Relaxed structures from a DFT study of an adatom of Se on free-standing monolayer 2H-WSe2

They can include metastable forms and reference structures, such as a clean host or a free molecule. Learned potentials proposed many of the starting structures, and made any amorphous part.

A slab (Se73W36, charge +2), relaxed in r2SCAN+rVV10:
109
Lattice="19.7951 0 0 -9.8975 17.143 0 0 0 19" pbc="T T F"
Se 0.001 1.919 6.769
Se 3.298 1.922 6.767
Se 6.603 1.912 6.778
Se 9.903 1.905 6.781
Se 13.192 1.907 6.781
Se 16.494 1.913 6.78
Se -1.654 4.766 6.783
Se 1.651 4.768 6.789
Se 4.953 4.765 6.783
Se 8.247 4.766 6.782
Se 11.549 4.768 6.779
Se 14.848 4.764 6.782
Se -3.296 7.625 6.783
Se 0.004 7.618 6.787
Se 3.296 7.62 6.786
Se 6.599 7.624 6.783
Se 9.9 7.617 6.782
Se 13.195 7.618 6.782
Se -4.944 10.47 6.781
Se -1.652 10.476 6.786
Se 1.651 10.481 6.785
Se 4.951 10.474 6.784
Se 8.243 10.471 6.781
Se 11.549 10.478 6.784
Se -6.592 13.322 6.764
Se -3.298 13.336 6.788
Se 0.005 13.331 6.783
Se 3.294 13.332 6.782
Se 6.6 13.337 6.788
Se 9.891 13.319 6.761
Se -8.246 16.197 6.819
Se -4.928 16.183 6.761
Se -1.648 16.191 6.782
Se 1.651 16.194 6.78
Se 4.947 16.19 6.782
Se 8.228 16.187 6.76
W 3.364 0.028 8.433
W 6.596 0.007 8.445
W 9.898 -0.002 8.449
W 13.199 0.001 8.449
W 16.498 0.005 8.445
W 19.733 0.022 8.433
W -1.643 2.859 8.447
W 4.946 2.856 8.446
W 8.254 2.858 8.447
W 11.547 2.868 8.449
W 14.842 2.857 8.448
W 9.898 5.711 8.45
W 13.199 5.713 8.45
W 11.547 8.574 8.449
W -6.586 11.432 8.447
W 9.888 11.43 8.446
W 11.544 14.232 8.432
W -4.963 14.289 8.448
W 4.941 14.284 8.449
W 8.267 14.293 8.446
W 1.649 2.856 8.454
W -3.301 5.723 8.451
W -0.005 5.712 8.454
W 3.306 5.715 8.454
W 6.599 5.722 8.451
W -1.645 8.571 8.454
W 1.649 8.579 8.454
W 4.947 8.569 8.453
W 8.253 8.569 8.45
W 14.845 8.567 8.451
W -3.302 11.431 8.451
W -0.002 11.426 8.453
W 3.305 11.429 8.453
W 6.599 11.429 8.45
W -1.641 14.285 8.45
W 1.649 14.294 8.451
Se -8.241 16.211 10.008
Se -0.004 1.905 10.124
Se 3.303 1.908 10.124
Se 6.602 1.911 10.114
Se 9.902 1.905 10.116
Se 13.193 1.907 10.116
Se 16.495 1.91 10.114
Se -1.656 4.761 10.119
Se 1.651 4.765 10.12
Se 4.955 4.759 10.118
Se 8.247 4.763 10.116
Se 11.549 4.767 10.12
Se 14.848 4.761 10.117
Se -3.298 7.624 10.121
Se 0.003 7.618 10.122
Se 3.297 7.62 10.122
Se 6.601 7.623 10.12
Se 9.901 7.617 10.118
Se 13.194 7.619 10.118
Se -4.947 10.472 10.119
Se -1.653 10.477 10.121
Se 1.652 10.482 10.122
Se 4.953 10.476 10.12
Se 8.246 10.474 10.118
Se 11.549 10.481 10.111
Se -6.604 13.329 10.121
Se -3.302 13.341 10.113
Se 0.004 13.333 10.12
Se 3.296 13.334 10.12
Se 6.605 13.341 10.11
Se 9.901 13.327 10.122
Se -4.938 16.191 10.123
Se -1.652 16.194 10.114
Se 1.651 16.196 10.119
Se 4.951 16.192 10.114
Se 8.238 16.192 10.123
Se -8.233 16.277 12.24

A slab (Se73W36, charge +2, net moment 2 μB), relaxed in r2SCAN+rVV10:
109
Lattice="19.7951 0 0 -9.8975 17.143 0 0 0 19" pbc="T T F"
Se -0.004 1.919 6.762
Se 3.304 1.92 6.761
Se 6.602 1.906 6.778
Se 9.901 1.904 6.78
Se 13.195 1.904 6.78
Se 16.493 1.906 6.779
Se -1.652 4.765 6.78
Se 1.65 4.762 6.787
Se 4.952 4.765 6.78
Se 8.25 4.763 6.78
Se 11.548 4.761 6.776
Se 14.845 4.763 6.78
Se -3.297 7.619 6.78
Se 0.001 7.619 6.782
Se 3.3 7.62 6.782
Se 6.598 7.619 6.78
Se 9.897 7.616 6.78
Se 13.198 7.616 6.78
Se -4.946 10.471 6.78
Se -1.648 10.475 6.782
Se 1.65 10.475 6.783
Se 4.948 10.475 6.782
Se 8.247 10.471 6.78
Se 11.548 10.471 6.778
Se -6.586 13.321 6.762
Se -3.298 13.332 6.786
Se 0.002 13.331 6.782
Se 3.299 13.331 6.783
Se 6.598 13.332 6.787
Se 9.887 13.321 6.762
Se -8.248 16.19 6.82
Se -4.932 16.185 6.762
Se -1.644 16.19 6.78
Se 1.65 16.188 6.78
Se 4.945 16.19 6.78
Se 8.233 16.186 6.762
W 3.356 0.032 8.432
W 9.901 -0.001 8.448
W 13.194 -0.001 8.448
W 19.739 0.032 8.432
W 1.65 2.844 8.448
W -1.646 2.857 8.444
W 4.946 2.857 8.444
W 8.25 2.857 8.446
W 11.548 2.86 8.447
W 14.845 2.857 8.446
W -3.3 5.716 8.448
W -0.003 5.715 8.449
W 3.303 5.715 8.449
W 6.601 5.716 8.448
W 9.902 5.711 8.447
W 13.194 5.711 8.447
W -4.947 8.568 8.448
W 8.247 8.568 8.448
W 11.548 8.569 8.446
W -6.595 11.429 8.444
W -3.299 11.424 8.449
W 6.599 11.424 8.449
W 9.896 11.43 8.444
W 11.547 14.219 8.432
W -4.958 14.291 8.447
W -1.646 14.287 8.449
W 4.946 14.287 8.449
W 8.259 14.291 8.448
W -3.299 17.139 8.444
W 6.599 17.139 8.444
W -1.65 8.57 8.45
W 1.65 8.571 8.451
W 4.951 8.57 8.45
W 0.001 11.427 8.451
W 3.299 11.427 8.451
W 1.65 14.286 8.45
Se -8.247 16.189 10.003
Se -0.005 1.908 10.122
Se 3.306 1.908 10.122
Se 6.601 1.905 10.111
Se 9.899 1.905 10.114
Se 13.196 1.905 10.115
Se 16.495 1.905 10.111
Se -1.652 4.761 10.115
Se 1.65 4.757 10.112
Se 4.952 4.76 10.115
Se 8.25 4.761 10.115
Se 11.548 4.761 10.119
Se 14.845 4.761 10.115
Se -3.299 7.618 10.118
Se 0 7.618 10.119
Se 3.3 7.618 10.119
Se 6.6 7.618 10.118
Se 9.899 7.616 10.115
Se 13.197 7.616 10.114
Se -4.95 10.473 10.115
Se -1.649 10.475 10.118
Se 1.65 10.475 10.12
Se 4.95 10.475 10.119
Se 8.25 10.473 10.115
Se 11.548 10.473 10.111
Se -6.597 13.325 10.121
Se -3.302 13.334 10.112
Se 0.001 13.333 10.118
Se 3.3 13.333 10.118
Se 6.602 13.334 10.112
Se 9.898 13.325 10.122
Se -4.942 16.193 10.121
Se -1.648 16.192 10.115
Se 1.65 16.19 10.118
Se 4.948 16.192 10.115
Se 8.242 16.193 10.122
Se -8.242 16.188 12.239

A slab (Se73W36, charge +1, net moment 1 μB), relaxed in r2SCAN+rVV10:
109
Lattice="19.7951 0 0 -9.8975 17.143 0 0 0 19" pbc="T T F"
Se -0.003 1.919 6.766
Se 3.301 1.922 6.764
Se 6.602 1.909 6.779
Se 9.901 1.905 6.781
Se 13.194 1.906 6.78
Se 16.495 1.909 6.781
Se -1.653 4.767 6.781
Se 1.65 4.765 6.787
Se 4.952 4.766 6.782
Se 8.248 4.765 6.781
Se 11.549 4.765 6.78
Se 14.846 4.763 6.782
Se -3.297 7.622 6.784
Se 0.001 7.619 6.786
Se 3.297 7.621 6.785
Se 6.598 7.622 6.783
Se 9.898 7.617 6.781
Se 13.196 7.619 6.782
Se -4.945 10.471 6.781
Se -1.65 10.476 6.785
Se 1.65 10.478 6.786
Se 4.948 10.474 6.784
Se 8.244 10.472 6.781
Se 11.548 10.476 6.784
Se -6.59 13.323 6.764
Se -3.298 13.334 6.787
Se 0.002 13.331 6.784
Se 3.296 13.332 6.783
Se 6.599 13.334 6.786
Se 9.888 13.32 6.762
Se -8.247 16.193 6.816
Se -4.93 16.184 6.762
Se -1.646 16.19 6.781
Se 1.65 16.191 6.782
Se 4.944 16.189 6.78
Se 8.229 16.187 6.76
W 3.357 0.03 8.43
W 6.597 0 8.443
W 9.899 0 8.448
W 13.197 0.002 8.448
W 19.738 0.025 8.43
W -1.644 2.862 8.444
W 1.649 2.852 8.448
W 4.946 2.858 8.444
W 8.251 2.859 8.446
W 11.547 2.862 8.447
W 14.843 2.857 8.446
W -3.301 5.718 8.449
W 6.599 5.718 8.449
W 9.898 5.713 8.448
W 13.198 5.715 8.448
W 8.251 8.57 8.449
W 11.546 8.571 8.447
W 14.845 8.569 8.449
W -6.589 11.431 8.445
W 6.598 11.427 8.449
W 9.89 11.43 8.445
W 11.544 14.23 8.431
W -4.959 14.29 8.445
W -1.644 14.287 8.449
W 4.944 14.286 8.448
W 8.261 14.293 8.443
W 6.598 17.141 8.443
W -0.004 5.713 8.451
W 3.303 5.716 8.451
W -1.647 8.572 8.452
W 1.649 8.574 8.452
W 4.948 8.57 8.451
W -3.302 11.428 8.45
W -0.001 11.428 8.452
W 3.302 11.429 8.451
W 1.649 14.289 8.45
Se -8.242 16.202 10.004
Se -0.005 1.905 10.118
Se 3.304 1.908 10.118
Se 6.6 1.907 10.11
Se 9.899 1.905 10.113
Se 13.195 1.906 10.114
Se 16.496 1.907 10.109
Se -1.654 4.762 10.116
Se 1.65 4.76 10.114
Se 4.952 4.76 10.114
Se 8.248 4.762 10.114
Se 11.548 4.764 10.115
Se 14.846 4.761 10.114
Se -3.299 7.621 10.117
Se 0.001 7.618 10.118
Se 3.298 7.619 10.118
Se 6.6 7.621 10.116
Se 9.899 7.618 10.115
Se 13.195 7.619 10.115
Se -4.948 10.473 10.116
Se -1.652 10.477 10.118
Se 1.651 10.479 10.118
Se 4.95 10.476 10.118
Se 8.247 10.475 10.115
Se 11.548 10.479 10.109
Se -6.601 13.329 10.118
Se -3.302 13.338 10.111
Se 0.001 13.333 10.118
Se 3.298 13.335 10.117
Se 6.604 13.338 10.108
Se 9.898 13.328 10.118
Se -4.941 16.192 10.118
Se -1.65 16.193 10.113
Se 1.651 16.194 10.116
Se 4.948 16.191 10.113
Se 8.24 16.193 10.118
Se -8.23 16.235 12.24

A slab (Se73W36), relaxed in r2SCAN+rVV10:
109
Lattice="19.7951 0 0 -9.8975 17.143 0 0 0 19" pbc="T T F"
Se -0.004 1.92 6.758
Se 3.304 1.92 6.758
Se 6.599 1.905 6.777
Se 9.899 1.904 6.776
Se 13.196 1.904 6.775
Se 16.496 1.905 6.777
Se -1.651 4.767 6.775
Se 1.65 4.763 6.781
Se 4.951 4.767 6.775
Se 8.249 4.762 6.776
Se 11.547 4.761 6.777
Se 14.846 4.762 6.775
Se -3.297 7.619 6.778
Se 0.001 7.62 6.779
Se 3.299 7.62 6.779
Se 6.598 7.619 6.779
Se 9.898 7.618 6.776
Se 13.198 7.618 6.775
Se -4.944 10.472 6.775
Se -1.647 10.476 6.779
Se 1.65 10.476 6.782
Se 4.948 10.476 6.779
Se 8.245 10.472 6.775
Se 11.548 10.475 6.777
Se -6.586 13.322 6.758
Se -3.297 13.332 6.781
Se 0.002 13.332 6.779
Se 3.299 13.332 6.779
Se 6.598 13.332 6.781
Se 9.887 13.322 6.758
Se -8.247 16.19 6.809
Se -4.933 16.186 6.759
Se -1.644 16.189 6.775
Se 1.65 16.189 6.779
Se 4.944 16.189 6.775
Se 8.233 16.186 6.757
W 3.348 0.028 8.426
W 9.898 0.001 8.442
W 13.197 0.001 8.442
W 19.746 0.028 8.425
W 1.65 2.848 8.437
W -1.644 2.862 8.437
W 4.944 2.862 8.438
W 8.25 2.858 8.44
W 11.547 2.856 8.441
W 14.845 2.858 8.44
W -3.3 5.714 8.442
W -0.003 5.715 8.443
W 3.303 5.716 8.443
W 6.6 5.714 8.442
W 9.897 5.714 8.441
W 13.198 5.714 8.441
W -4.949 8.57 8.442
W -1.648 8.572 8.444
W 1.65 8.57 8.445
W 4.948 8.572 8.445
W 8.249 8.57 8.442
W 11.548 8.569 8.44
W -6.591 11.43 8.438
W -3.299 11.425 8.443
W 0 11.429 8.446
W 3.301 11.429 8.445
W 6.599 11.425 8.443
W 9.891 11.431 8.438
W 11.548 14.23 8.426
W -4.956 14.29 8.438
W -1.646 14.287 8.443
W 1.65 14.284 8.445
W 4.947 14.287 8.443
W 8.257 14.29 8.437
W -3.297 17.135 8.438
W 6.597 17.135 8.437
Se -8.249 16.191 10.003
Se -0.004 1.906 10.109
Se 3.304 1.907 10.109
Se 6.597 1.904 10.101
Se 9.898 1.905 10.107
Se 13.197 1.905 10.107
Se 16.497 1.904 10.1
Se -1.651 4.762 10.107
Se 1.65 4.756 10.103
Se 4.951 4.762 10.108
Se 8.249 4.761 10.107
Se 11.548 4.762 10.106
Se 14.846 4.761 10.107
Se -3.299 7.618 10.107
Se 0.001 7.618 10.11
Se 3.3 7.618 10.11
Se 6.6 7.618 10.108
Se 9.899 7.619 10.107
Se 13.196 7.618 10.107
Se -4.948 10.474 10.108
Se -1.65 10.476 10.11
Se 1.65 10.476 10.11
Se 4.95 10.476 10.11
Se 8.249 10.475 10.108
Se 11.548 10.477 10.101
Se -6.598 13.328 10.109
Se -3.303 13.336 10.103
Se 0 13.333 10.11
Se 3.301 13.334 10.11
Se 6.604 13.336 10.103
Se 9.898 13.329 10.109
Se -4.945 16.193 10.109
Se -1.648 16.191 10.108
Se 1.65 16.191 10.108
Se 4.948 16.191 10.107
Se 8.245 16.193 10.109
Se -8.259 16.194 12.243

A slab (Se73W36), relaxed in HSE06:
109
Lattice="19.7233 0 0 -9.8616 17.0809 0 0 0 19" pbc="T T F"
Se -0.004 1.912 6.756
Se 3.291 1.911 6.756
Se 6.574 1.898 6.772
Se 9.862 1.898 6.769
Se 13.148 1.898 6.769
Se 16.436 1.898 6.771
Se -1.645 4.749 6.769
Se 1.643 4.745 6.776
Se 4.932 4.75 6.769
Se 8.218 4.745 6.77
Se 11.505 4.745 6.771
Se 14.792 4.745 6.769
Se -3.286 7.592 6.772
Se 0 7.592 6.772
Se 3.287 7.592 6.773
Se 6.573 7.592 6.772
Se 9.861 7.591 6.77
Se 13.149 7.591 6.769
Se -4.927 10.435 6.769
Se -1.642 10.438 6.772
Se 1.644 10.438 6.775
Se 4.93 10.438 6.772
Se 8.215 10.435 6.77
Se 11.505 10.438 6.772
Se -6.565 13.275 6.756
Se -3.287 13.284 6.775
Se 0.001 13.284 6.772
Se 3.286 13.284 6.772
Se 6.574 13.285 6.775
Se 9.852 13.275 6.756
Se -8.218 16.132 6.804
Se -4.917 16.128 6.755
Se -1.639 16.13 6.769
Se 1.643 16.131 6.772
Se 4.926 16.131 6.769
Se 8.204 16.128 6.755
W 3.332 0.026 8.421
W 9.862 0.001 8.432
W 13.148 0.001 8.432
W 19.679 0.026 8.421
W 1.643 2.838 8.43
W 8.219 2.848 8.431
W 11.505 2.846 8.431
W 14.79 2.848 8.431
W -1.639 2.852 8.429
W 4.926 2.852 8.429
W -3.288 5.693 8.432
W -0.003 5.695 8.434
W 3.29 5.695 8.434
W 6.575 5.693 8.433
W 9.861 5.694 8.432
W 13.149 5.694 8.431
W -4.932 8.54 8.432
W -1.643 8.541 8.434
W 1.643 8.54 8.435
W 4.93 8.541 8.435
W 8.219 8.54 8.433
W 11.505 8.539 8.431
W -6.567 11.389 8.43
W -3.287 11.384 8.433
W -0.001 11.388 8.435
W 3.288 11.388 8.435
W 6.575 11.384 8.434
W 9.855 11.389 8.43
W -4.938 14.238 8.429
W -1.641 14.236 8.433
W 1.643 14.233 8.434
W 4.928 14.236 8.433
W 8.226 14.239 8.43
W 11.506 14.183 8.422
W -3.285 17.074 8.429
W 6.572 17.074 8.429
Se -8.218 16.132 10.001
Se -0.005 1.901 10.099
Se 3.292 1.901 10.098
Se 6.573 1.897 10.088
Se 9.861 1.898 10.094
Se 13.149 1.899 10.094
Se 16.436 1.897 10.088
Se -1.646 4.746 10.095
Se 1.643 4.74 10.091
Se 4.932 4.746 10.095
Se 8.218 4.744 10.094
Se 11.505 4.745 10.093
Se 14.792 4.744 10.094
Se -3.288 7.591 10.094
Se 0 7.591 10.097
Se 3.287 7.591 10.097
Se 6.575 7.591 10.094
Se 9.862 7.591 10.094
Se 13.148 7.591 10.094
Se -4.93 10.436 10.095
Se -1.644 10.438 10.097
Se 1.644 10.438 10.096
Se 4.931 10.439 10.097
Se 8.218 10.436 10.095
Se 11.505 10.439 10.089
Se -6.573 13.28 10.098
Se -3.291 13.287 10.09
Se -0.001 13.285 10.097
Se 3.288 13.286 10.097
Se 6.578 13.288 10.09
Se 9.861 13.28 10.099
Se -4.925 16.134 10.098
Se -1.642 16.132 10.095
Se 1.643 16.133 10.094
Se 4.929 16.133 10.095
Se 8.213 16.135 10.098
Se -8.219 16.134 12.245

A slab (Se73W36, charge -1, net moment 1 μB), relaxed in r2SCAN+rVV10:
109
Lattice="19.7951 0 0 -9.8975 17.143 0 0 0 19" pbc="T T F"
Se 0 1.902 6.616
Se 3.295 1.905 6.662
Se 6.597 1.901 6.666
Se 9.897 1.901 6.669
Se 13.197 1.9 6.666
Se 16.5 1.905 6.662
Se -1.65 4.755 6.662
Se 1.649 4.756 6.662
Se 4.948 4.76 6.665
Se 8.248 4.759 6.668
Se 11.547 4.759 6.668
Se 14.846 4.76 6.665
Se -3.297 7.617 6.666
Se 0 7.612 6.668
Se 3.297 7.617 6.666
Se 6.597 7.618 6.668
Se 9.897 7.617 6.669
Se 13.198 7.617 6.668
Se -4.948 10.475 6.67
Se -1.649 10.474 6.67
Se 1.649 10.474 6.67
Se 4.947 10.475 6.67
Se 8.247 10.475 6.668
Se 11.548 10.475 6.668
Se -6.597 13.333 6.666
Se -3.299 13.332 6.67
Se 0 13.331 6.671
Se 3.299 13.332 6.67
Se 6.597 13.333 6.666
Se 9.897 13.332 6.665
Se -8.252 16.191 6.662
Se -4.953 16.191 6.668
Se -1.65 16.188 6.67
Se 1.65 16.188 6.67
Se 4.953 16.191 6.668
Se 8.251 16.191 6.662
W 0 0.028 8.318
W 3.292 0.002 8.329
W 16.503 0.002 8.329
W -1.623 2.84 8.318
W 1.623 2.84 8.318
W 4.95 2.857 8.329
W 8.246 2.853 8.332
W 11.549 2.853 8.332
W 14.845 2.857 8.329
W 0 5.704 8.329
W 3.301 5.713 8.329
W 6.597 5.712 8.331
W 9.897 5.711 8.332
W 13.198 5.712 8.331
W 16.494 5.713 8.329
W -4.946 8.569 8.332
W -1.648 8.568 8.333
W 1.648 8.568 8.333
W 4.946 8.569 8.332
W 8.247 8.57 8.332
W 11.548 8.57 8.332
W -6.598 11.429 8.332
W -3.299 11.427 8.334
W 0 11.426 8.335
W 3.298 11.427 8.334
W 6.598 11.429 8.332
W 9.897 11.428 8.331
W -4.95 14.286 8.333
W -1.65 14.284 8.335
W 1.649 14.284 8.335
W 4.949 14.286 8.333
W 8.248 14.282 8.329
W 11.546 14.282 8.329
W -3.302 17.141 8.333
W 0 17.14 8.334
W 3.301 17.141 8.333
Se 0 1.902 10.021
Se 3.287 1.908 9.996
Se 6.593 1.902 9.997
Se 9.897 1.903 9.997
Se 13.202 1.902 9.997
Se 16.508 1.908 9.996
Se -1.648 4.746 9.996
Se 1.648 4.746 9.996
Se 4.946 4.758 9.995
Se 8.246 4.759 9.996
Se 11.549 4.759 9.996
Se 14.849 4.758 9.995
Se -3.297 7.613 9.997
Se 0 7.606 9.996
Se 3.296 7.613 9.997
Se 6.597 7.616 9.996
Se 9.897 7.617 9.996
Se 13.198 7.616 9.996
Se -4.949 10.474 9.997
Se -1.649 10.472 9.999
Se 1.649 10.472 9.999
Se 4.949 10.474 9.997
Se 8.248 10.476 9.996
Se 11.546 10.476 9.996
Se -6.601 13.336 9.997
Se -3.301 13.333 9.998
Se 0 13.331 9.999
Se 3.301 13.333 9.999
Se 6.601 13.336 9.997
Se 9.897 13.335 9.995
Se -8.259 16.197 9.996
Se -4.958 16.194 9.996
Se -1.652 16.189 9.998
Se 1.652 16.189 9.998
Se 4.958 16.194 9.996
Se 8.258 16.196 9.996
Se 0.004 1.901 12.384

A slab (Se73W36, charge -1, net moment 3 μB), relaxed in r2SCAN+rVV10:
109
Lattice="19.7951 0 0 -9.8975 17.143 0 0 0 19" pbc="T T F"
Se 0.015 1.905 6.607
Se 3.314 1.906 6.603
Se 6.614 1.906 6.602
Se 9.913 1.906 6.602
Se 13.212 1.906 6.603
Se 16.512 1.905 6.608
Se -1.634 4.763 6.594
Se 1.665 4.763 6.599
Se 4.963 4.762 6.599
Se 8.263 4.762 6.599
Se 11.563 4.762 6.599
Se 14.861 4.763 6.599
Se -3.283 7.62 6.598
Se 0.015 7.62 6.598
Se 3.314 7.62 6.597
Se 6.614 7.619 6.596
Se 9.913 7.619 6.596
Se 13.213 7.619 6.597
Se -4.933 10.479 6.597
Se -1.634 10.479 6.597
Se 1.664 10.479 6.597
Se 4.962 10.477 6.595
Se 8.263 10.476 6.593
Se 11.565 10.477 6.595
Se -6.582 13.336 6.599
Se -3.283 13.337 6.6
Se 0.015 13.337 6.6
Se 3.314 13.336 6.6
Se 6.611 13.334 6.595
Se 9.915 13.334 6.595
Se -8.234 16.194 6.602
Se -4.936 16.194 6.603
Se -1.634 16.193 6.602
Se 1.667 16.194 6.603
Se 4.965 16.194 6.603
Se 8.263 16.191 6.595
W 3.311 0.001 8.267
W 6.614 0.001 8.264
W 9.913 0.001 8.265
W 13.215 0.001 8.267
W -1.635 2.867 8.265
W 1.67 2.864 8.264
W 4.965 2.86 8.264
W 8.263 2.859 8.263
W 11.562 2.86 8.264
W 14.856 2.864 8.264
W -3.28 5.714 8.26
W 0.011 5.713 8.26
W 3.315 5.717 8.261
W 6.613 5.715 8.26
W 9.914 5.715 8.26
W 13.211 5.717 8.261
W -4.934 8.574 8.259
W -1.634 8.575 8.259
W 1.666 8.574 8.259
W 4.964 8.573 8.258
W 8.263 8.573 8.257
W 11.563 8.573 8.258
W -6.583 11.429 8.259
W -3.284 11.43 8.26
W 0.016 11.43 8.261
W 3.314 11.429 8.259
W 6.613 11.428 8.256
W 9.913 11.428 8.256
W -8.233 14.288 8.261
W -4.933 14.288 8.263
W -1.634 14.288 8.263
W 1.665 14.288 8.263
W 4.964 14.288 8.262
W 8.263 14.283 8.254
W -9.889 17.135 8.267
W 6.621 17.136 8.267
Se 0.005 1.902 9.923
Se 3.316 1.907 9.927
Se 6.615 1.907 9.926
Se 9.912 1.907 9.926
Se 13.21 1.907 9.928
Se 16.521 1.902 9.923
Se -1.634 4.766 9.929
Se 1.665 4.769 9.925
Se 4.964 4.766 9.925
Se 8.263 4.765 9.924
Se 11.563 4.766 9.925
Se 14.862 4.769 9.925
Se -3.283 7.621 9.921
Se 0.015 7.621 9.921
Se 3.315 7.622 9.922
Se 6.614 7.622 9.92
Se 9.912 7.622 9.921
Se 13.212 7.622 9.922
Se -4.934 10.478 9.922
Se -1.634 10.477 9.923
Se 1.665 10.478 9.922
Se 4.965 10.478 9.92
Se 8.263 10.477 9.919
Se 11.562 10.478 9.92
Se -6.584 13.332 9.923
Se -3.284 13.334 9.924
Se 0.015 13.334 9.924
Se 3.315 13.332 9.923
Se 6.616 13.331 9.92
Se 9.911 13.331 9.919
Se -8.234 16.189 9.929
Se -4.935 16.192 9.927
Se -1.634 16.191 9.927
Se 1.666 16.192 9.927
Se 4.965 16.189 9.929
Se 8.263 16.176 9.927
Se 18.176 1.736 12.407

A slab (Se73W36, charge -2), relaxed in r2SCAN+rVV10:
109
Lattice="19.7951 0 0 -9.8975 17.143 0 0 0 19" pbc="T T F"
Se 8.25 16.187 6.497
Se 3.303 1.903 6.63
Se 6.599 1.9 6.634
Se 9.899 1.9 6.634
Se 13.196 1.904 6.631
Se -1.648 4.74 6.637
Se 1.644 4.755 6.632
Se 4.948 4.76 6.634
Se 8.249 4.759 6.634
Se 11.551 4.76 6.635
Se 14.854 4.755 6.632
Se -3.296 7.613 6.637
Se 0 7.613 6.637
Se 3.299 7.617 6.635
Se 6.598 7.619 6.634
Se 9.901 7.618 6.634
Se 13.2 7.617 6.635
Se -4.949 10.476 6.637
Se -1.648 10.473 6.635
Se 1.653 10.476 6.637
Se 4.95 10.481 6.633
Se 8.249 10.472 6.63
Se 11.549 10.481 6.632
Se -6.613 13.34 6.636
Se -3.301 13.331 6.637
Se 0.005 13.331 6.637
Se 3.317 13.34 6.636
Se -4.953 16.184 6.632
Se -1.648 16.186 6.635
Se 1.657 16.184 6.632
Se 0.001 1.871 6.654
Se 16.497 1.87 6.656
Se 6.626 13.347 6.653
Se 9.873 13.347 6.653
Se -8.274 16.204 6.655
Se 4.978 16.205 6.656
W 3.314 0.012 8.299
W 13.184 0.013 8.3
W 18.147 2.843 8.304
W 1.67 2.857 8.3
W 4.949 2.854 8.297
W 8.249 2.853 8.297
W 11.549 2.854 8.297
W 14.828 2.858 8.301
W -3.293 5.705 8.301
W -0.004 5.705 8.301
W 3.294 5.711 8.298
W 6.599 5.713 8.297
W 9.9 5.713 8.297
W 13.205 5.711 8.298
W -4.947 8.569 8.299
W -1.648 8.569 8.3
W 1.651 8.569 8.299
W 4.948 8.575 8.298
W 8.249 8.571 8.297
W 11.551 8.575 8.298
W -6.6 11.434 8.3
W -3.297 11.426 8.299
W 0.001 11.426 8.299
W 3.303 11.434 8.3
W 6.607 11.409 8.3
W 9.892 11.409 8.299
W -4.955 14.282 8.3
W -1.648 14.282 8.299
W 1.659 14.282 8.3
W 4.96 14.289 8.304
W 11.539 14.289 8.303
W 8.25 14.414 8.304
W -3.301 17.135 8.297
W 0.005 17.135 8.298
W 6.717 17.073 8.306
W 9.783 17.074 8.305
Se 0.004 1.876 9.963
Se 3.304 1.904 9.967
Se 6.599 1.901 9.961
Se 9.899 1.901 9.961
Se 13.194 1.904 9.968
Se 16.494 1.877 9.963
Se -1.648 4.742 9.968
Se 1.646 4.755 9.967
Se 4.949 4.759 9.961
Se 8.249 4.759 9.96
Se 11.549 4.759 9.961
Se 14.852 4.755 9.968
Se -3.297 7.613 9.963
Se 0.001 7.613 9.963
Se 3.301 7.616 9.961
Se 6.599 7.618 9.961
Se 9.899 7.618 9.961
Se 13.198 7.617 9.961
Se -4.95 10.476 9.962
Se -1.648 10.474 9.964
Se 1.654 10.476 9.962
Se 4.952 10.48 9.967
Se 8.25 10.471 9.967
Se 11.548 10.48 9.967
Se -6.611 13.339 9.967
Se -3.301 13.332 9.962
Se 0.005 13.332 9.962
Se 3.315 13.339 9.968
Se 6.623 13.342 9.963
Se 9.876 13.341 9.962
Se -8.267 16.203 9.962
Se -4.953 16.186 9.967
Se -1.648 16.188 9.961
Se 1.656 16.186 9.968
Se 4.971 16.203 9.962
Se 8.25 16.188 10.125
Se 8.251 16.196 12.503
